Relaxed structures: amorphous Zr60Si25Co15

A learned potential made each cell by melting and quenching, and DFT then relaxed it at 0 K.

A cell of the glass, with its volume free (Co14Si24Zr58), relaxed in r2SCAN:
96
Lattice="12.1554 0 0 0 12.1554 0 0 0 12.1554" pbc="T T T"
Zr 5.319 2.038 0.25
Si 10.674 2.942 0.291
Zr 2.358 5.933 0.428
Si 9.267 7.902 0.413
Si 7.054 4.451 0.652
Si 8.955 11.551 0.735
Zr 8.277 2.005 1.126
Si 6.436 11.958 1.153
Zr 2.625 0.822 1.416
Zr 7.189 9.452 1.52
Si 3.541 3.648 1.557
Co 5.161 5.422 1.604
Zr 11.839 6.904 1.649
Zr 4.523 7.854 1.566
Co 0.462 10.045 1.601
Si 2.818 10.184 1.614
Zr 11.192 0.586 1.802
Zr 0.832 3.629 1.817
Co 1.896 8.135 2.247
Zr 7.85 6.525 2.304
Zr 10.194 9.707 2.511
Zr 9.901 4.238 2.691
Co 6.048 1.288 2.871
Zr 6.091 3.678 3.225
Zr 4.752 11.249 3.197
Zr 2.788 5.622 3.366
Zr 8.128 11.764 3.413
Si 0.211 8.721 3.727
Zr 1.239 11.29 3.767
Si 12.108 5.174 4
Co 8.143 8.815 3.983
Zr 3.298 1.985 4.086
Co 5.867 9.108 4.106
Zr 12.088 2.354 4.314
Zr 5.655 6.618 4.343
Zr 10.078 7.168 4.334
Zr 3.175 8.753 4.404
Zr 8.861 2.263 4.455
Si 10.71 0.057 4.597
Si 8.03 5.035 4.771
Zr 6.034 1.171 5.523
Si 3.477 6.415 5.854
Zr 0.789 7.117 5.87
Zr 10.735 9.858 5.893
Zr 1.597 4.082 5.994
Zr 7.241 10.395 6.065
Zr 4.86 4.057 6.194
Zr 10.397 4.578 6.173
Co 8.585 0.204 6.253
Si 1.447 9.8 6.319
Si 5.213 8.517 6.373
Zr 3.982 11.205 6.396
Zr 1.048 0.279 6.536
Zr 7.832 7.352 6.49
Si 3.205 1.948 6.853
Zr 10.598 1.348 7.132
Zr 7.713 3.162 7.061
Si 10.502 7.349 7.059
Co 0.052 3.266 7.705
Co 2.356 6.27 7.741
Co 6.636 12.065 7.905
Zr 5.021 6.392 8.298
Zr 3.188 8.822 8.363
Zr 12.079 5.766 8.575
Zr 9.24 10.642 8.617
Si 8.413 1.129 8.736
Co 5.786 4.159 8.728
Zr 0.154 8.912 8.721
Zr 2.831 4.139 8.821
Zr 6.373 9.065 8.835
Zr 5.009 1.77 8.856
Zr 8.091 5.506 8.876
Si 4.763 11.178 9.029
Si 11.898 11.565 9.014
Co 2.335 11.271 9.055
Zr 1.281 1.647 9.284
Zr 10.164 3.411 9.254
Zr 9.513 7.723 9.557
Co 2.207 6.548 10.025
Zr 7.399 3.13 10.472
Zr 7.143 11.956 10.699
Zr 10.33 0.82 10.769
Si 4.255 7.633 10.788
Si 3.409 0.622 10.852
Si 8.023 9.438 10.942
Zr 0.456 4.282 11.013
Si 11.982 7.081 10.98
Zr 4.658 4.771 11.189
Co 2.742 2.842 11.504
Zr 6.856 6.968 11.481
Zr 10.788 9.883 11.526
Zr 1.116 11.407 11.519
Zr 1.866 8.706 11.628
Zr 4.618 10.407 11.706
Zr 9.624 5.314 11.775
Si 0.588 1.78 11.969

A cell of the glass, with its volume free (Co16Si26Zr62), relaxed in r2SCAN:
104
Lattice="12.4708 0 0 0 12.4708 0 0 0 12.4708" pbc="T T T"
Co 4.456 5.459 0.059
Si 10.772 1.503 0.227
Co 6.282 11.286 0.181
Zr 2.903 7.77 0.332
Zr 3.715 2.512 0.621
Zr 8.565 7.101 0.646
Si 11.623 11.114 0.722
Zr 0.861 0.984 1.015
Zr 10.208 4.186 1.028
Si 0.876 4.038 1.203
Zr 6.978 4.131 1.175
Si 8.603 1.658 1.314
Si 0.171 8.423 1.386
Si 7.477 9.61 1.35
Si 5.113 0.214 1.715
Zr 5.63 7.058 1.782
Zr 4.679 10.043 1.88
Co 2.915 0.402 2.225
Zr 3.317 5.199 2.219
Co 0.735 6.224 2.193
Si 10.831 6.847 2.247
Co 11.816 2.583 2.302
Zr 1.424 10.593 2.33
Zr 10.005 9.539 2.522
Co 2.277 8.035 2.648
Zr 10.723 0.343 2.707
Zr 7.537 11.929 2.954
Zr 5.344 2.331 3.323
Zr 8.493 5.674 3.302
Zr 2.05 2.828 3.51
Zr 8.832 2.715 3.832
Co 6.403 4.462 3.819
Zr 11.911 4.757 3.779
Zr 6.973 8.559 3.948
Si 1.153 0.342 3.975
Zr 0.053 8.127 4.099
Zr 3.86 8.739 4.286
Si 5.187 6.24 4.448
Zr 4.02 12.082 4.402
Co 1.936 10.429 4.804
Zr 11.793 10.978 4.827
Zr 2.288 6.25 4.911
Zr 9.716 7.358 5.101
Si 9.553 0.387 5.207
Co 5.992 10.286 5.464
Zr 11.79 2.002 5.585
Si 6.67 2.871 5.615
Si 9.914 4.537 5.562
Zr 8.828 10.27 5.617
Co 4.674 1.683 5.79
Co 2.319 1.759 5.897
Si 1.247 3.998 6.008
Zr 6.832 0.151 6.1
Zr 4.165 4.069 6.071
Zr 7.399 5.325 6.39
Zr 12.146 6.359 6.642
Si 7.422 8.08 6.596
Si 11.282 8.982 6.614
Si 3.903 10.328 6.619
Zr 1.623 8.756 6.798
Zr 1.486 12.006 6.764
Zr 4.77 7.445 6.886
Zr 8.932 2.31 7.123
Zr 10.919 11.697 7.58
Zr 3.911 0.426 7.909
Zr 2.344 5.801 8.012
Zr 10.732 4.335 8.105
Zr 6.294 9.981 8.155
Co 5.553 5.122 8.31
Zr 6.23 2.291 8.361
Zr 1.357 2.554 8.441
Zr 9.298 8.668 8.423
Si 11.138 1.788 8.654
Si 3.814 3.655 8.857
Si 7.975 4.329 9.001
Si 0.77 10.702 8.966
Zr 8.369 12.246 9.146
Zr 7.216 6.961 9.273
Zr 12.043 8.247 9.298
Zr 3.293 9.713 9.343
Si 0.175 5.473 9.62
Co 2.329 12.178 9.772
Zr 4.413 6.689 9.975
Si 10.284 10.534 9.989
Zr 5.492 11.963 10.202
Co 4.021 1.834 10.316
Si 1.819 7.287 10.359
Co 7.843 10.201 10.424
Zr 9.953 5.933 10.494
Zr 12.01 0.097 10.599
Zr 9.097 2.426 10.707
Zr 5.66 3.914 10.797
Si 1.882 1.635 11.011
Zr 12.077 3.262 11.098
Zr 2.401 4.559 11.174
Co 8.092 4.695 11.433
Zr 5.875 9.063 11.507
Zr 0.946 9.829 11.592
Si 6.444 6.3 11.791
Zr 10.432 8.776 11.916
Zr 3.313 11.89 12.141
Zr 6.483 1.326 12.164
Zr 12.428 6.345 12.213
Zr 8.981 11.695 12.395

A cell of the glass, with its volume free (Co14Si24Zr58), relaxed in r2SCAN:
96
Lattice="12.1584 0 0 0 12.1584 0 0 0 12.1584" pbc="T T T"
Zr 4.59 5.69 0.127
Zr 9.544 2.739 1.033
Co 0.767 3.44 1.031
Zr 9.273 8.283 0.979
Co 7.195 10.866 1.015
Zr 9.838 11.445 1.014
Si 11.888 1.23 1.095
Zr 0.346 8.712 1.106
Zr 2.65 1.273 1.283
Zr 11.209 5.52 1.254
Zr 5.953 8.7 1.447
Si 2.747 10.49 1.372
Zr 8.081 5.44 1.998
Zr 2.8 4.397 2.25
Zr 3.026 7.571 2.202
Si 7.712 0.883 2.255
Zr 5.219 11.77 2.32
Zr 5.509 2.831 2.431
Co 0.863 6.344 2.532
Si 10.768 9.802 2.992
Zr 0.724 11.699 3.092
Zr 0.351 2.944 3.34
Co 7.814 3.103 3.299
Zr 5.262 5.928 3.386
Si 7.68 7.729 3.388
Si 9.877 4.114 3.484
Zr 8.061 10.475 3.524
Zr 10.065 1.036 3.591
Zr 10.289 7.062 3.643
Zr 3.192 10.216 4.126
Co 2.47 5.689 4.457
Zr 3.206 1.312 4.617
Si 0.244 5.587 4.582
Zr 0.701 8.305 4.584
Si 4.025 3.933 4.768
Zr 5.69 8.748 4.834
Zr 6.65 1.011 4.871
Co 5.188 11.314 4.943
Si 3.305 7.613 5.058
Zr 7.764 5.649 5.247
Co 6.244 3.586 5.288
Co 11.059 3.919 5.417
Zr 11.166 10.675 5.535
Zr 8.826 2.851 5.842
Si 1.635 11.499 5.834
Si 9.041 0.084 6.008
Zr 11.941 1.432 5.971
Zr 8.967 8.473 5.993
Zr 1.631 3.837 6.129
Zr 10.637 6.012 6.69
Zr 4.368 5.859 6.903
Zr 6.956 10.566 6.856
Si 6.493 7.471 6.997
Zr 4.712 2.662 7.249
Zr 2.458 9.155 7.157
Si 2.212 1.508 7.324
Zr 1.364 6.508 7.261
Si 11.764 8.746 7.306
Zr 4.128 11.758 7.451
Co 10.468 0.712 7.804
Co 8.319 6.344 7.878
Zr 10.677 3.399 8.32
Zr 8.013 1.18 8.388
Zr 7.411 4.084 8.408
Zr 9.73 10.525 8.392
Zr 0.609 11.494 8.364
Si 7.738 8.583 8.586
Co 0.437 1.841 8.836
Zr 5.015 9.1 8.917
Zr 2.136 4.29 9.101
Zr 10.099 7.639 9.256
Si 6.229 11.581 9.329
Si 3.271 6.914 9.363
Zr 6.161 6.393 9.602
Si 2.784 10.617 9.648
Co 5.695 1.677 9.663
Si 11.871 5.631 9.686
Si 4.816 3.809 9.817
Zr 0.871 8.549 9.82
Zr 3.007 1.467 9.946
Zr 10.521 0.545 10.42
Si 8.985 2.762 10.486
Zr 7.711 9.802 10.924
Zr 12.105 3.123 11.034
Zr 9.275 5.402 10.962
Si 10.786 9.802 11.104
Co 11.308 7.295 11.453
Zr 3.413 8.646 11.547
Zr 4.575 11.493 11.49
Zr 7.255 0.802 11.628
Zr 1.035 11.411 11.626
Zr 6.777 3.857 11.735
Si 2.708 3.591 11.755
Zr 1.592 6.094 11.792
Si 7.18 6.831 12.015
Co 4.667 2.312 12.075

A cell of the glass, with its volume free (Co16Si26Zr62), relaxed in r2SCAN:
104
Lattice="12.4842 0 0 0 12.4842 0 0 0 12.4842" pbc="T T T"
Si 5.596 0.096 0.015
Zr 3.326 10.91 0.031
Zr 4.282 5.897 0.088
Si 4.498 8.542 0.098
Co 11.989 8.714 0.325
Zr 8.329 12.04 0.365
Zr 0.058 2.859 0.634
Si 10.89 4.83 0.595
Zr 6.942 7.693 0.947
Zr 9.078 2.756 0.977
Co 8.868 5.448 1.048
Zr 11.387 12.021 1.023
Zr 1.905 8.318 1.211
Si 1.855 5.309 1.253
Zr 3.409 1 1.441
Si 4.19 3.538 1.654
Co 1.245 11.04 1.837
Zr 6.013 10.769 2.121
Si 0.874 0.836 2.175
Zr 6.421 1.631 2.188
Zr 11.915 6.705 2.25
Zr 9.325 9.612 2.203
Zr 6.713 4.884 2.349
Si 12.093 9.505 2.468
Si 9.132 6.972 2.634
Co 3.72 5.367 2.803
Si 3.268 10.653 2.8
Zr 4.422 7.946 3.047
Zr 8.944 0.01 3.124
Zr 11.315 2.087 3.232
Zr 1.574 3.625 3.377
Si 1.932 6.553 3.457
Si 8.473 2.712 3.63
Si 4.642 0.311 3.824
Zr 10.147 4.872 4.129
Zr 11.74 11.563 4.174
Zr 7.18 7.704 4.321
Zr 4.566 3.074 4.38
Zr 1.496 9.124 4.389
Zr 2.029 0.411 4.474
Si 7.422 10.39 4.488
Si 5.326 5.763 4.613
Zr 10.692 8.424 4.63
Zr 4.476 10.502 5.243
Co 9.505 11.166 5.233
Zr 6.884 0.534 5.292
Co 3.12 5.73 5.326
Si 12.099 3.444 5.648
Zr 9.995 1.425 5.747
Zr 7.453 4.223 5.684
Zr 0.607 5.985 5.757
Si 9.053 6.494 6.023
Zr 2.329 3.479 6.343
Zr 4.781 7.866 6.503
Si 1.812 11.118 6.556
Co 6.77 6.642 6.774
Zr 8.497 9.114 6.818
Si 5.799 2.416 6.904
Co 6.39 10.689 6.926
Zr 3.726 0.688 7.004
Zr 0.506 1.192 7.121
Si 8.694 11.944 7.24
Zr 4.92 4.93 7.269
Zr 11.351 10.879 7.295
Co 8.211 1.881 7.357
Zr 10.039 4.265 7.428
Zr 11.208 7.545 7.36
Zr 1.751 8.556 7.543
Zr 6.341 0.191 8.491
Zr 4.148 10.407 8.513
Zr 0.19 4.169 8.664
Zr 10.261 1.178 8.807
Si 2.351 2.476 8.834
Zr 2.657 5.63 8.812
Zr 8.287 6.438 8.757
Co 6.763 9.18 8.753
Zr 7.246 3.561 8.935
Co 4.611 2.67 9.02
Co 0.647 6.892 9.057
Co 9.56 8.504 9.213
Zr 1.269 11.327 9.361
Si 10.918 6.182 9.619
Zr 5.242 7.334 9.678
Zr 8.909 10.782 9.764
Zr 11.871 8.925 10.075
Si 4.908 4.695 10.162
Zr 3.74 0.592 10.405
Zr 0.353 1.52 10.431
Zr 2.442 8.604 10.623
Zr 10.122 3.849 10.661
Si 7.671 8.183 10.692
Zr 7.732 1.267 10.753
Co 11.33 11.681 10.797
Zr 6.007 10.366 11.02
Zr 2.621 3.369 11.548
Zr 0.425 6.026 11.546
Si 10.387 1.27 11.572
Zr 7.313 5.22 11.605
Zr 5.494 2.788 11.938
Si 0.738 10.524 11.946
Zr 9.87 7.249 12.008
Si 10.232 9.991 12.057
Co 1.42 0.305 12.289
Co 8.021 9.619 12.446

A cell of the glass, with its volume free (Co14Si24Zr58), relaxed in r2SCAN:
96
Lattice="12.1455 0 0 0 12.1455 0 0 0 12.1455" pbc="T T T"
Si 2.185 10.059 0.146
Co 7.035 10.675 0.121
Zr 5.499 1.855 0.197
Si 4.879 7.341 0.176
Zr 7.521 7.794 0.308
Zr 11.872 2.896 0.351
Zr 9.446 4.788 0.478
Zr 0.48 6.114 0.655
Zr 0.965 0.026 1.137
Zr 2.689 2.238 1.217
Zr 11.797 9.178 1.63
Zr 4.194 11.539 1.724
Zr 2.643 7.933 1.785
Zr 7.358 0.167 2.041
Si 4.729 3.959 2.007
Si 8.719 9.724 2.006
Si 9.507 2.293 2.128
Zr 5.89 9.407 2.128
Zr 10.402 11.856 2.072
Si 11.326 4.679 2.547
Zr 7.285 3.761 2.582
Zr 5.385 6.56 2.645
Zr 9.788 6.945 2.848
Co 1.697 10.332 2.763
Zr 2.177 4.65 2.906
Zr 12.081 2.068 3.249
Co 7.655 8.099 3.258
Si 2.375 0.448 3.44
Co 0.635 6.442 3.379
Zr 5.003 1.771 3.661
Co 8.009 10.541 4.109
Si 3.014 6.894 4.215
Si 5.794 11.289 4.151
Zr 3.503 9.596 4.282
Si 7.401 6.111 4.428
Si 10.194 10.027 4.397
Zr 9.442 4.197 4.617
Co 12.139 4.169 4.61
Zr 9.066 0.869 4.681
Zr 0.524 8.533 4.689
Zr 4.846 4.689 4.914
Zr 0.239 11.695 5.044
Zr 2.366 2.476 5.183
Si 11.339 6.195 5.246
Si 7.049 2.875 5.308
Zr 6.376 8.783 5.31
Zr 9.281 7.717 5.87
Zr 3.582 12.068 5.88
Zr 1.746 5.33 6.064
Zr 11.7 2.55 6.368
Zr 6.325 0.484 6.559
Zr 3.723 7.536 6.739
Co 11.112 9.838 6.667
Co 5.146 2.817 6.77
Co 10.436 0.448 7.048
Zr 8.598 10.722 7.012
Zr 7.124 5.349 7.179
Zr 1.906 10.11 7.356
Si 1.349 0.708 7.464
Zr 10.206 5.013 7.529
Zr 8.542 2.231 7.614
Si 4.425 5.067 7.637
Zr 0.236 7.409 7.682
Si 7.295 8.09 7.776
Zr 5.23 10.005 7.998
Zr 2.738 2.954 8.119
Si 0.534 4.382 8.323
Zr 9.964 8.692 8.809
Zr 11.709 11.158 8.831
Zr 3.908 0.37 8.984
Si 3.152 8.567 9.172
Si 9.351 0.189 9.348
Zr 11.054 2.471 9.406
Zr 5.81 3.363 9.354
Zr 2.407 5.976 9.402
Zr 5.403 7.024 9.644
Si 8.694 4.025 9.774
Zr 8.434 6.66 9.904
Si 7.231 9.286 9.961
Co 2.208 10.534 9.985
Zr 6.738 12.058 9.971
Zr 11.363 5.529 10.293
Zr 1.364 0.965 10.394
Co 1.364 3.799 10.58
Zr 0.494 8.479 10.606
Si 3.479 2.614 10.679
Zr 4.763 9.932 11.148
Si 10.982 0.508 11.316
Co 2.869 7.96 11.344
Zr 9.454 10.337 11.449
Co 3.408 0.213 11.626
Zr 8.579 1.858 11.552
Co 12.122 10.703 11.625
Zr 6.559 4.919 11.834
Si 10.313 7.445 12.014
Zr 3.385 5.056 12.05

A cell of the glass, with its volume free (Co16Si26Zr62), relaxed in r2SCAN:
104
Lattice="12.4655 0 0 0 12.4655 0 0 0 12.4655" pbc="T T T"
Si 12.051 7.404 0.012
Zr 8.065 9.67 0.007
Co 10.939 2.062 0.209
Zr 7.462 6.167 0.247
Zr 6.053 0.593 0.627
Zr 2.092 8.502 0.674
Si 3.168 0.642 0.78
Zr 3.95 3.133 0.908
Co 10.583 5.596 0.897
Zr 0.553 11.672 1.082
Si 8.728 1.647 1.222
Zr 4.438 6.008 1.394
Si 10.266 10.867 1.444
Zr 9.792 8.141 1.519
Si 12.138 3.761 1.675
Si 12.238 9.162 1.744
Co 8.169 11.99 1.678
Si 6.248 10.615 1.864
Zr 6.65 3.74 2.172
Zr 3.46 10.987 2.159
Si 1.902 4.414 2.294
Si 4.052 8.368 2.542
Zr 11.113 0.848 2.639
Zr 9.706 3.669 2.569
Zr 6.77 7.847 2.628
Si 8.934 6.087 2.832
Zr 11.971 6.519 2.877
Zr 1.992 1.632 3.143
Co 2.336 6.586 3.053
Zr 4.906 1.018 3.508
Zr 8.376 10.382 3.583
Zr 1.738 9.133 3.693
Zr 8 1.235 3.791
Si 0.862 11.664 3.771
Zr 3.987 4.222 3.97
Zr 11.152 9.937 4.095
Co 9.227 7.708 4.448
Zr 5.275 10.24 4.424
Zr 0.449 3.91 4.617
Si 10.487 2.343 4.827
Zr 7.236 5.426 4.833
Zr 4.443 7.135 4.907
Si 6.136 2.966 5.069
Si 7.14 8.264 5.303
Zr 10.187 5.064 5.485
Zr 1.252 7.016 5.497
Zr 3.015 11.811 5.527
Zr 0.295 0.91 5.689
Co 7.329 10.962 5.845
Co 8.443 2.764 5.904
Si 11.044 7.738 5.857
Zr 9.598 12.431 5.979
Si 3.073 9.145 6.154
Zr 3.592 2.117 6.266
Si 2.614 4.804 6.33
Co 4.94 4.769 6.394
Zr 6.367 0.619 6.52
Zr 0.474 10.248 6.55
Zr 9.129 9.575 6.837
Si 6.077 6.682 7.032
Co 1.33 2.879 7.217
Zr 5.672 9.44 7.324
Zr 11.161 2.372 7.454
Zr 8.724 6.791 7.523
Zr 0.196 5.356 7.602
Zr 6.928 3.837 7.684
Zr 3.479 7.061 7.934
Co 2.573 9.914 8.27
Co 7.992 11.393 8.284
Zr 1.577 0.412 8.413
Zr 4.242 11.785 8.422
Zr 11.399 8.296 8.564
Zr 8.493 1.419 8.675
Zr 3.796 3.824 8.723
Zr 10.791 11.799 8.71
Co 5.606 1.56 8.765
Zr 10.135 4.418 8.984
Co 5.743 5.682 9.031
Si 0.576 10.488 9.314
Zr 0.743 3.138 9.725
Si 1.931 5.557 9.712
Zr 6.806 7.999 9.845
Si 4.214 9.176 9.814
Si 9.117 9.786 9.837
Si 7.827 5.425 9.941
Co 12.143 6.05 10.099
Si 10.776 1.831 10.216
Zr 1.501 8.125 10.264
Zr 6.472 11.158 10.312
Co 0.063 0.169 10.723
Zr 3.83 1.417 10.666
Si 6.824 1.374 10.725
Zr 4.171 6.409 10.857
Zr 9.852 6.894 10.941
Co 3.031 3.926 11.141
Zr 5.859 3.853 11.097
Zr 2.559 11.126 11.216
Zr 11.478 9.882 11.509
Zr 8.76 3.368 11.645
Si 11.314 4.277 11.58
Zr 9.347 12.421 11.618
Zr 1.055 2.105 12.421
Zr 1.304 5.374 12.354
Zr 5.096 8.919 12.435
